Relaxed structures: Hf3Zr3N2

Hydrostatic pressure was applied to Hf3Zr3N2. The atoms and the lattice relaxed at each pressure.

Hf3Zr3N2 (R32), relaxed in r2SCAN (VASP):
{"group": "R32", "cell": {"a": 5.605, "c": 15.647}, "sites": [["Hf", "9e", 0, 0.6527, 0.5], ["N", "6c", 0, 0, 0.2469], ["Zr", "9d", 0, 0.3469, 0]]}

Hf3Zr3N2 (R32), relaxed in PBEsol (VASP):
{"group": "R32", "cell": {"a": 5.559, "c": 15.489}, "sites": [["Hf", "9e", 0, 0.6541, 0.5], ["N", "6c", 0, 0, 0.2474], ["Zr", "9d", 0, 0.3461, 0]]}

Hf3Zr3N2 (R32), relaxed in N12 (VASP):
{"group": "R32", "cell": {"a": 5.545, "c": 15.481}, "sites": [["Hf", "9e", 0, 0.6561, 0.5], ["N", "6c", 0, 0, 0.2469], ["Zr", "9d", 0, 0.3456, 0]]}

Hf3Zr3N2 (R32), at 3 GPa, relaxed in r2SCAN (VASP):
{"group": "R32", "cell": {"a": 5.57, "c": 15.547}, "sites": [["Hf", "9e", 0, 0.6541, 0.5], ["N", "6c", 0, 0, 0.2469], ["Zr", "9d", 0, 0.3457, 0]]}

Hf3Zr3N2 (R32), at 3 GPa, relaxed in PBEsol (VASP):
{"group": "R32", "cell": {"a": 5.523, "c": 15.391}, "sites": [["Hf", "9d", 0, 0.6556, 0], ["N", "6c", 0, 0, 0.2526], ["Zr", "9e", 0, 0.3447, 0.5]]}

Hf3Zr3N2 (R32), at 3 GPa, relaxed in N12 (VASP):
{"group": "R32", "cell": {"a": 5.504, "c": 15.407}, "sites": [["Hf", "9d", 0, 0.6584, 0], ["N", "6c", 0, 0, 0.2532], ["Zr", "9e", 0, 0.3444, 0.5]]}

Hf3Zr3N2 (R32), at 6 GPa, relaxed in r2SCAN (VASP):
{"group": "R32", "cell": {"a": 5.537, "c": 15.452}, "sites": [["Hf", "9e", 0, 0.6554, 0.5], ["N", "6c", 0, 0, 0.247], ["Zr", "9d", 0, 0.3446, 0]]}

Hf3Zr3N2 (R32), at 6 GPa, relaxed in PBEsol (VASP):
{"group": "R32", "cell": {"a": 5.491, "c": 15.299}, "sites": [["Hf", "9e", 0, 0.6569, 0.5], ["N", "6c", 0, 0, 0.2475], ["Zr", "9d", 0, 0.3434, 0]]}

Hf3Zr3N2 (R32), at 6 GPa, relaxed in N12 (VASP):
{"group": "R32", "cell": {"a": 5.465, "c": 15.342}, "sites": [["Hf", "9d", 0, 0.6587, 0], ["N", "6c", 0, 0, 0.2528], ["Zr", "9e", 0, 0.3411, 0.5]]}

Hf3Zr3N2 (R32), at 9 GPa, relaxed in r2SCAN (VASP):
{"group": "R32", "cell": {"a": 5.507, "c": 15.363}, "sites": [["Hf", "9e", 0, 0.6565, 0.5], ["N", "6c", 0, 0, 0.2471], ["Zr", "9d", 0, 0.3435, 0]]}

Hf3Zr3N2 (R32), at 9 GPa, relaxed in PBEsol (VASP):
{"group": "R32", "cell": {"a": 5.461, "c": 15.211}, "sites": [["Hf", "9e", 0, 0.6581, 0.5], ["N", "6c", 0, 0, 0.2475], ["Zr", "9d", 0, 0.3423, 0]]}

Hf3Zr3N2 (R32), at 9 GPa, relaxed in N12 (VASP):
{"group": "R32", "cell": {"a": 5.436, "c": 15.255}, "sites": [["Hf", "9e", 0, 0.6596, 0.5], ["N", "6c", 0, 0, 0.2472], ["Zr", "9d", 0, 0.3403, 0]]}
